Relaxed structures from a DFT study of these cases:
- butanal adsorbed on Si(100)-(2×1), with one H on each dimer atom
- the reaction Si-H* + butanal → Si-(butanal·H)* on Si(100)-(2×1), with one H on each dimer atom
- the reaction butanal → C4H8O(H)* (in which the surface's Si-H bond parts, with what it took from the surface in brackets) on Si(100)-(2×1), with one H on each dimer atom

They can include metastable forms and reference structures, such as a clean host or a free molecule. Learned potentials proposed many of the starting structures, and made any amorphous part.

A slab (C4H32OSi56), relaxed in r2SCAN+rVV10 with the first 32 atoms held:
93
Lattice="10.8715 0 0 0 10.8715 0 0 0 30" pbc="T T F"
H 0.806 0.806 6.006
H 6.239 0.804 6
H 1.912 1.912 6.006
H 7.35 1.914 6
H 3.524 3.524 6.006
H 8.957 3.522 6
H 4.63 4.63 6.006
H 10.068 4.632 6
H 0.804 6.239 6
H 6.242 6.242 6.006
H 7.348 7.348 6.006
H 1.914 7.35 6
H 3.522 8.957 6
H 8.959 8.959 6.006
H 4.632 10.068 6
H 10.066 10.066 6.006
Si 0 0 6.928
Si 5.436 0 6.928
Si 2.718 2.718 6.928
Si 8.154 2.718 6.928
Si 0 5.436 6.928
Si 5.436 5.436 6.928
Si 2.718 8.154 6.928
Si 8.154 8.154 6.928
Si 4.077 1.359 8.287
Si 9.513 1.359 8.287
Si 1.359 4.077 8.287
Si 6.795 4.077 8.287
Si 4.077 6.795 8.287
Si 9.513 6.795 8.287
Si 1.359 9.513 8.287
Si 6.795 9.513 8.287
Si 8.133 0.022 9.644
Si 5.458 2.696 9.644
Si 10.849 2.741 9.643
Si 8.177 5.414 9.643
Si 2.694 5.461 9.644
Si 0.025 8.13 9.645
Si 5.411 8.176 9.643
Si 2.741 10.847 9.643
Si 1.358 1.357 10.917
Si 4.077 4.082 10.918
Si 6.793 6.794 10.916
Si 9.515 9.512 10.92
Si 6.795 1.359 11.08
Si 9.518 4.083 11.081
Si 1.362 6.797 11.089
Si 4.069 9.505 11.084
Si 2.715 2.722 12.227
Si 5.432 5.443 12.238
Si 8.151 8.153 12.231
Si 0.008 10.865 12.238
Si 8.157 2.724 12.472
Si 0.005 5.439 12.491
Si 2.718 8.149 12.503
Si 5.432 10.865 12.471
Si 9.589 1.29 13.709
Si 4.004 1.432 13.703
Si 1.442 4.003 13.731
Si 6.726 4.155 13.714
Si 4.154 6.716 13.747
Si 9.433 6.873 13.727
Si 6.858 9.432 13.716
Si 1.285 9.585 13.748
Si 2.22 0.517 14.934
Si 0.508 2.208 14.934
Si 4.944 3.207 14.922
Si 3.248 4.906 14.946
Si 7.645 5.943 14.943
Si 10.33 8.687 14.933
Si 8.637 10.386 14.92
Si 5.943 7.648 14.956
H 2.623 0.188 16.333
H 0.123 2.562 16.333
H 5.322 2.821 16.316
H 8.026 5.556 16.335
H 8.266 10.76 16.319
H 2.908 5.231 16.355
H 5.59 8.03 16.354
H 10.629 8.338 16.352
H 0.61 6.071 16.68
O 2.631 7.968 16.761
H 0.412 4.598 17.625
C 0.394 5.687 17.679
C 2 8.465 17.663
H 1.849 9.566 17.698
H 10.25 5.994 17.941
H 2.409 5.876 18.424
C 1.402 6.204 18.698
C 1.395 7.72 18.815
H 0.38 8.114 18.957
H 1.186 5.773 19.679
H 1.95 8.061 19.701

A slab (C4H32OSi56), relaxed in r2SCAN+rVV10 with the first 32 atoms held:
93
Lattice="10.8715 0 0 0 10.8715 0 0 0 30" pbc="T T F"
H 0.806 0.806 6.006
H 6.239 0.804 6
H 1.912 1.912 6.006
H 7.35 1.914 6
H 3.524 3.524 6.006
H 8.957 3.522 6
H 4.63 4.63 6.006
H 10.068 4.632 6
H 0.804 6.239 6
H 6.242 6.242 6.006
H 7.348 7.348 6.006
H 1.914 7.35 6
H 3.522 8.957 6
H 8.959 8.959 6.006
H 4.632 10.068 6
H 10.066 10.066 6.006
Si 0 0 6.928
Si 5.436 0 6.928
Si 2.718 2.718 6.928
Si 8.154 2.718 6.928
Si 0 5.436 6.928
Si 5.436 5.436 6.928
Si 2.718 8.154 6.928
Si 8.154 8.154 6.928
Si 4.077 1.359 8.287
Si 9.513 1.359 8.287
Si 1.359 4.077 8.287
Si 6.795 4.077 8.287
Si 4.077 6.795 8.287
Si 9.513 6.795 8.287
Si 1.359 9.513 8.287
Si 6.795 9.513 8.287
Si 8.131 0.027 9.64
Si 5.461 2.694 9.645
Si 10.856 2.739 9.65
Si 2.695 5.46 9.644
Si 0.022 8.131 9.641
Si 5.422 8.154 9.641
Si 2.732 10.869 9.639
Si 8.169 5.415 9.65
Si 4.079 4.078 10.917
Si 9.511 9.515 10.911
Si 1.375 1.384 10.952
Si 6.777 6.766 10.957
Si 4.078 9.513 11.027
Si 6.801 1.362 11.084
Si 9.512 4.076 11.077
Si 1.355 6.793 11.08
Si 10.865 0.009 12.23
Si 8.155 8.151 12.227
Si 2.753 2.749 12.281
Si 5.402 5.4 12.294
Si 2.716 8.193 12.431
Si 5.439 10.832 12.433
Si 8.155 2.732 12.49
Si 10.87 5.426 12.482
Si 9.589 1.29 13.727
Si 4.03 1.373 13.686
Si 4.127 6.788 13.692
Si 9.432 6.867 13.715
Si 6.875 9.436 13.715
Si 1.272 9.584 13.707
Si 1.443 4.021 13.763
Si 6.713 4.128 13.784
Si 2.22 0.486 14.92
Si 0.519 2.199 14.948
Si 5.934 7.661 14.939
Si 10.36 8.656 14.933
Si 8.662 10.365 14.935
Si 7.644 5.959 14.952
Si 5.362 2.689 15.09
Si 2.788 5.462 15.078
H 6.288 1.744 15.791
H 1.848 6.352 15.825
O 3.79 4.787 16.202
H 2.6 0.108 16.316
H 8.065 5.638 16.346
H 5.555 8.046 16.332
H 10.74 8.287 16.328
H 8.288 10.729 16.334
H 0.153 2.547 16.355
H 3.273 2.804 16.401
C 4.176 3.434 16.436
H 6.794 3.779 17.327
C 4.755 3.335 17.84
H 5.848 5.179 17.796
C 6.037 4.129 18.039
H 4.932 2.276 18.061
H 3.992 3.684 18.546
C 6.582 4.009 19.455
H 7.495 4.593 19.581
H 6.813 2.97 19.698
H 5.853 4.366 20.187

A slab (C4H32OSi56), relaxed in r2SCAN+rVV10 with the first 32 atoms held:
93
Lattice="10.8715 0 0 0 10.8715 0 0 0 30" pbc="T T F"
H 0.806 0.806 6.006
H 6.239 0.804 6
H 1.912 1.912 6.006
H 7.35 1.914 6
H 3.524 3.524 6.006
H 8.957 3.522 6
H 4.63 4.63 6.006
H 10.068 4.632 6
H 0.804 6.239 6
H 6.242 6.242 6.006
H 7.348 7.348 6.006
H 1.914 7.35 6
H 3.522 8.957 6
H 8.959 8.959 6.006
H 4.632 10.068 6
H 10.066 10.066 6.006
Si 0 0 6.928
Si 5.436 0 6.928
Si 2.718 2.718 6.928
Si 8.154 2.718 6.928
Si 0 5.436 6.928
Si 5.436 5.436 6.928
Si 2.718 8.154 6.928
Si 8.154 8.154 6.928
Si 4.077 1.359 8.287
Si 9.513 1.359 8.287
Si 1.359 4.077 8.287
Si 6.795 4.077 8.287
Si 4.077 6.795 8.287
Si 9.513 6.795 8.287
Si 1.359 9.513 8.287
Si 6.795 9.513 8.287
Si 8.132 0.022 9.644
Si 5.458 2.696 9.644
Si 10.85 2.743 9.643
Si 8.179 5.414 9.643
Si 2.694 5.459 9.646
Si 0.024 8.13 9.646
Si 5.412 8.176 9.642
Si 2.74 10.848 9.642
Si 1.36 1.36 10.916
Si 4.075 4.076 10.92
Si 6.796 6.796 10.915
Si 9.511 9.51 10.92
Si 6.796 1.36 11.081
Si 9.523 4.087 11.083
Si 1.356 6.791 11.089
Si 4.07 9.506 11.081
Si 0.002 0.001 12.23
Si 2.712 2.72 12.237
Si 5.439 5.437 12.23
Si 8.156 8.147 12.237
Si 8.163 2.727 12.47
Si 0.002 5.441 12.505
Si 2.712 8.149 12.491
Si 5.431 10.865 12.47
Si 9.591 1.294 13.712
Si 4.002 1.423 13.711
Si 1.438 4.002 13.745
Si 6.734 4.157 13.713
Si 4.155 6.714 13.728
Si 9.436 6.876 13.747
Si 6.861 9.436 13.712
Si 1.275 9.587 13.73
Si 2.214 0.502 14.939
Si 0.511 2.204 14.943
Si 4.957 3.2 14.916
Si 3.263 4.896 14.933
Si 5.942 7.648 14.942
Si 10.334 8.692 14.943
Si 8.64 10.389 14.919
Si 7.644 5.945 14.95
H 2.593 0.125 16.336
H 0.132 2.555 16.346
H 5.331 2.828 16.315
O 0.201 5.712 16.273
H 5.56 8.03 16.336
H 8.262 10.77 16.314
H 2.973 5.221 16.356
H 7.996 5.562 16.351
H 10.662 8.391 16.36
H 2.164 7.248 16.923
C 0.291 5.404 17.438
H 10.532 4.583 17.844
C 1.929 7.303 17.989
H 1.224 8.131 18.099
C 1.249 6.01 18.417
H 3.645 8.528 18.495
H 1.995 5.218 18.595
H 3.935 6.794 18.629
C 3.193 7.58 18.79
H 0.733 6.115 19.38
H 2.984 7.627 19.862

A slab (C4H32OSi56), relaxed in r2SCAN+rVV10 with the first 32 atoms held:
93
Lattice="10.8715 0 0 0 10.8715 0 0 0 30" pbc="T T F"
H 0.806 0.806 6.006
H 6.239 0.804 6
H 1.912 1.912 6.006
H 7.35 1.914 6
H 3.524 3.524 6.006
H 8.957 3.522 6
H 4.63 4.63 6.006
H 10.068 4.632 6
H 0.804 6.239 6
H 6.242 6.242 6.006
H 7.348 7.348 6.006
H 1.914 7.35 6
H 3.522 8.957 6
H 8.959 8.959 6.006
H 4.632 10.068 6
H 10.066 10.066 6.006
Si 0 0 6.928
Si 5.436 0 6.928
Si 2.718 2.718 6.928
Si 8.154 2.718 6.928
Si 0 5.436 6.928
Si 5.436 5.436 6.928
Si 2.718 8.154 6.928
Si 8.154 8.154 6.928
Si 4.077 1.359 8.287
Si 9.513 1.359 8.287
Si 1.359 4.077 8.287
Si 6.795 4.077 8.287
Si 4.077 6.795 8.287
Si 9.513 6.795 8.287
Si 1.359 9.513 8.287
Si 6.795 9.513 8.287
Si 5.457 2.704 9.648
Si 10.849 2.738 9.642
Si 8.179 5.411 9.644
Si 2.715 5.451 9.638
Si 0.002 8.14 9.642
Si 5.411 8.18 9.644
Si 2.742 10.849 9.642
Si 8.133 0.017 9.65
Si 1.358 1.356 10.916
Si 4.099 4.092 10.949
Si 6.795 6.795 10.914
Si 1.363 6.797 11.029
Si 9.485 9.496 10.956
Si 6.796 1.364 11.075
Si 9.512 4.07 11.081
Si 4.079 9.519 11.085
Si 10.864 0 12.235
Si 2.727 2.712 12.232
Si 5.465 5.467 12.276
Si 8.12 8.117 12.287
Si 0.044 5.431 12.428
Si 2.683 8.155 12.441
Si 5.45 0.009 12.483
Si 8.145 2.716 12.488
Si 9.581 1.276 13.729
Si 4.008 1.436 13.729
Si 1.433 3.991 13.71
Si 4.098 6.74 13.693
Si 9.507 6.84 13.683
Si 1.282 9.59 13.719
Si 6.734 4.162 13.762
Si 6.846 9.437 13.765
Si 2.211 0.508 14.937
Si 0.504 2.207 14.937
Si 3.206 4.936 14.929
Si 10.377 8.643 14.938
Si 4.918 3.236 14.953
Si 8.671 10.348 14.955
Si 8.158 5.528 15.07
Si 5.398 8.111 15.074
H 4.438 9.046 15.74
H 9.021 4.591 15.852
O 7.512 6.582 16.155
H 2.576 0.136 16.337
H 0.139 2.59 16.333
H 2.824 5.317 16.323
H 10.759 8.261 16.33
H 5.272 2.866 16.357
H 8.326 10.735 16.356
C 6.219 7.081 16.485
H 5.555 6.226 16.694
H 6.967 8.794 17.546
C 6.351 7.91 17.757
H 5.357 8.279 18.029
H 7.945 6.776 18.638
C 6.954 7.135 18.924
H 6.344 6.244 19.114
H 7.653 8.875 20.01
C 7.047 7.983 20.185
H 6.059 8.315 20.512
H 7.502 7.427 21.006

A slab (C4H32OSi56), relaxed in r2SCAN+rVV10 with the first 32 atoms held:
93
Lattice="10.8715 0 0 0 10.8715 0 0 0 30" pbc="T T F"
H 0.806 0.806 6.006
H 6.239 0.804 6
H 1.912 1.912 6.006
H 7.35 1.914 6
H 3.524 3.524 6.006
H 8.957 3.522 6
H 4.63 4.63 6.006
H 10.068 4.632 6
H 0.804 6.239 6
H 6.242 6.242 6.006
H 7.348 7.348 6.006
H 1.914 7.35 6
H 3.522 8.957 6
H 8.959 8.959 6.006
H 4.632 10.068 6
H 10.066 10.066 6.006
Si 0 0 6.928
Si 5.436 0 6.928
Si 2.718 2.718 6.928
Si 8.154 2.718 6.928
Si 0 5.436 6.928
Si 5.436 5.436 6.928
Si 2.718 8.154 6.928
Si 8.154 8.154 6.928
Si 4.077 1.359 8.287
Si 9.513 1.359 8.287
Si 1.359 4.077 8.287
Si 6.795 4.077 8.287
Si 4.077 6.795 8.287
Si 9.513 6.795 8.287
Si 1.359 9.513 8.287
Si 6.795 9.513 8.287
Si 8.132 0.02 9.644
Si 5.459 2.696 9.644
Si 10.849 2.742 9.644
Si 8.179 5.413 9.644
Si 2.694 5.458 9.642
Si 0.022 8.13 9.645
Si 5.413 8.178 9.643
Si 2.74 10.85 9.644
Si 1.358 1.361 10.92
Si 4.075 4.078 10.918
Si 6.797 6.797 10.915
Si 9.51 9.508 10.924
Si 6.799 1.36 11.079
Si 9.517 4.079 11.086
Si 1.356 6.79 11.082
Si 4.075 9.513 11.082
Si 10.869 0.002 12.234
Si 2.716 2.721 12.239
Si 5.435 5.442 12.226
Si 8.151 8.147 12.245
Si 5.437 0.005 12.476
Si 8.157 2.72 12.48
Si 0.001 5.437 12.494
Si 2.71 8.152 12.478
Si 9.591 1.287 13.729
Si 4.007 1.436 13.721
Si 1.439 4.003 13.742
Si 6.723 4.159 13.711
Si 4.148 6.723 13.714
Si 9.432 6.861 13.746
Si 6.864 9.446 13.722
Si 1.278 9.585 13.721
Si 2.225 0.492 14.935
Si 0.525 2.192 14.947
Si 4.941 3.225 14.933
Si 3.244 4.929 14.944
Si 5.912 7.675 14.942
Si 10.357 8.668 14.947
Si 8.654 10.37 14.942
Si 7.601 5.969 14.954
H 9.649 4.479 16.136
H 2.596 0.111 16.331
H 5.328 2.848 16.325
H 2.902 5.314 16.343
H 5.528 8.042 16.338
H 10.737 8.321 16.347
H 8.276 10.748 16.338
H 0.171 2.533 16.356
O 7.926 5.57 16.524
H 8.228 3.52 16.575
C 8.772 4.449 16.799
H 0.381 5.828 16.813
C 0.5 5.753 17.897
H 1.081 4.849 18.1
H 1.097 6.612 18.21
C 9.193 4.486 18.251
H 9.453 6.614 18.382
H 9.761 3.572 18.461
C 10.028 5.713 18.613
H 8.29 4.45 18.867
H 10.192 5.718 19.694

A slab (C4H32OSi56), relaxed in r2SCAN+rVV10 with the first 32 atoms held:
93
Lattice="10.8715 0 0 0 10.8715 0 0 0 30" pbc="T T F"
H 0.806 0.806 6.006
H 6.239 0.804 6
H 1.912 1.912 6.006
H 7.35 1.914 6
H 3.524 3.524 6.006
H 8.957 3.522 6
H 4.63 4.63 6.006
H 10.068 4.632 6
H 0.804 6.239 6
H 6.242 6.242 6.006
H 7.348 7.348 6.006
H 1.914 7.35 6
H 3.522 8.957 6
H 8.959 8.959 6.006
H 4.632 10.068 6
H 10.066 10.066 6.006
Si 0 0 6.928
Si 5.436 0 6.928
Si 2.718 2.718 6.928
Si 8.154 2.718 6.928
Si 0 5.436 6.928
Si 5.436 5.436 6.928
Si 2.718 8.154 6.928
Si 8.154 8.154 6.928
Si 4.077 1.359 8.287
Si 9.513 1.359 8.287
Si 1.359 4.077 8.287
Si 6.795 4.077 8.287
Si 4.077 6.795 8.287
Si 9.513 6.795 8.287
Si 1.359 9.513 8.287
Si 6.795 9.513 8.287
Si 8.132 0.023 9.642
Si 5.458 2.696 9.642
Si 10.849 2.74 9.644
Si 8.176 5.413 9.644
Si 2.695 5.462 9.643
Si 0.026 8.131 9.644
Si 5.411 8.176 9.645
Si 2.741 10.847 9.645
Si 1.357 1.356 10.918
Si 4.079 4.082 10.916
Si 6.792 6.793 10.919
Si 9.517 9.515 10.916
Si 6.793 1.357 11.079
Si 9.515 4.079 11.082
Si 1.365 6.801 11.087
Si 4.07 9.505 11.087
Si 2.718 2.721 12.224
Si 5.429 5.442 12.241
Si 8.157 8.153 12.226
Si 0.006 10.864 12.24
Si 8.153 2.717 12.475
Si 0.006 5.442 12.48
Si 2.716 8.153 12.508
Si 5.431 10.866 12.476
Si 9.584 1.284 13.715
Si 3.999 1.433 13.711
Si 1.44 4.007 13.717
Si 6.72 4.147 13.715
Si 9.443 6.877 13.72
Si 6.87 9.436 13.714
Si 4.148 6.715 13.753
Si 1.279 9.586 13.752
Si 2.2 0.529 14.931
Si 0.498 2.224 14.927
Si 4.934 3.211 14.932
Si 7.662 5.931 14.928
Si 5.967 7.633 14.93
Si 8.651 10.369 14.934
Si 3.233 4.91 14.951
Si 10.35 8.667 14.956
H 2.58 0.218 16.337
H 0.126 2.6 16.325
H 5.313 2.822 16.326
H 8.035 5.56 16.327
O 2.584 8.039 16.293
H 5.647 8.008 16.339
H 8.261 10.751 16.327
H 2.857 5.224 16.36
H 10.678 8.292 16.361
H 4.595 10.2 17.313
C 3.09 7.99 17.39
H 3.649 7.079 17.702
H 2.25 9.79 18.127
C 4.41 9.866 18.339
C 3.068 9.112 18.377
H 5.223 9.18 18.593
H 3.624 0.897 19.006
H 5.364 0.717 19.24
C 4.41 0.19 19.28
H 2.912 8.711 19.383
H 4.237 10.751 20.313

A slab (C4H32OSi56), relaxed in r2SCAN+rVV10 with the first 32 atoms held:
93
Lattice="10.8715 0 0 0 10.8715 0 0 0 30" pbc="T T F"
H 0.806 0.806 6.005
H 6.239 0.804 6
H 1.912 1.912 6.005
H 7.35 1.914 6
H 3.524 3.524 6.005
H 8.957 3.522 6
H 4.63 4.63 6.005
H 10.068 4.632 6
H 0.804 6.239 6
H 6.242 6.242 6.005
H 7.348 7.348 6.005
H 1.914 7.35 6
H 3.522 8.957 6
H 8.959 8.959 6.005
H 4.632 10.068 6
H 10.066 10.066 6.005
Si 0 0 6.928
Si 5.436 0 6.928
Si 2.718 2.718 6.928
Si 8.154 2.718 6.928
Si 0 5.436 6.928
Si 5.436 5.436 6.928
Si 2.718 8.154 6.928
Si 8.154 8.154 6.928
Si 4.077 1.359 8.287
Si 9.513 1.359 8.287
Si 1.359 4.077 8.287
Si 6.795 4.077 8.287
Si 4.077 6.795 8.287
Si 9.513 6.795 8.287
Si 1.359 9.513 8.287
Si 6.795 9.513 8.287
Si 8.133 0.02 9.644
Si 5.459 2.696 9.643
Si 10.849 2.742 9.644
Si 8.179 5.413 9.644
Si 2.694 5.459 9.642
Si 0.022 8.13 9.645
Si 5.413 8.178 9.643
Si 2.74 10.85 9.644
Si 1.358 1.361 10.92
Si 4.075 4.078 10.917
Si 6.797 6.797 10.915
Si 9.51 9.507 10.924
Si 6.8 1.36 11.079
Si 9.517 4.079 11.086
Si 1.356 6.79 11.083
Si 4.075 9.513 11.082
Si 10.87 0.001 12.234
Si 2.716 2.722 12.238
Si 5.435 5.442 12.226
Si 8.152 8.147 12.245
Si 5.438 0.005 12.475
Si 8.157 2.719 12.48
Si 0.001 5.437 12.494
Si 2.71 8.152 12.478
Si 9.591 1.286 13.729
Si 4.007 1.436 13.719
Si 1.439 4.003 13.742
Si 6.723 4.158 13.71
Si 4.148 6.724 13.715
Si 9.432 6.86 13.746
Si 6.865 9.446 13.722
Si 1.278 9.584 13.723
Si 2.225 0.493 14.934
Si 0.525 2.192 14.946
Si 4.939 3.225 14.932
Si 3.243 4.93 14.943
Si 5.914 7.676 14.941
Si 10.357 8.666 14.949
Si 8.656 10.37 14.943
Si 7.599 5.967 14.953
H 9.601 4.421 16.142
H 2.601 0.118 16.33
H 5.321 2.85 16.327
H 2.903 5.312 16.342
H 5.536 8.044 16.338
H 10.736 8.314 16.349
H 8.278 10.749 16.338
H 0.171 2.532 16.356
O 7.915 5.569 16.525
H 8.155 3.514 16.607
C 8.729 4.428 16.811
H 0.37 5.74 16.783
C 0.496 5.686 17.868
H 1.062 4.776 18.086
H 1.11 6.54 18.159
C 9.164 4.475 18.259
H 9.474 6.598 18.352
H 9.712 3.552 18.476
C 10.029 5.688 18.595
H 8.266 4.469 18.884
H 10.202 5.706 19.674
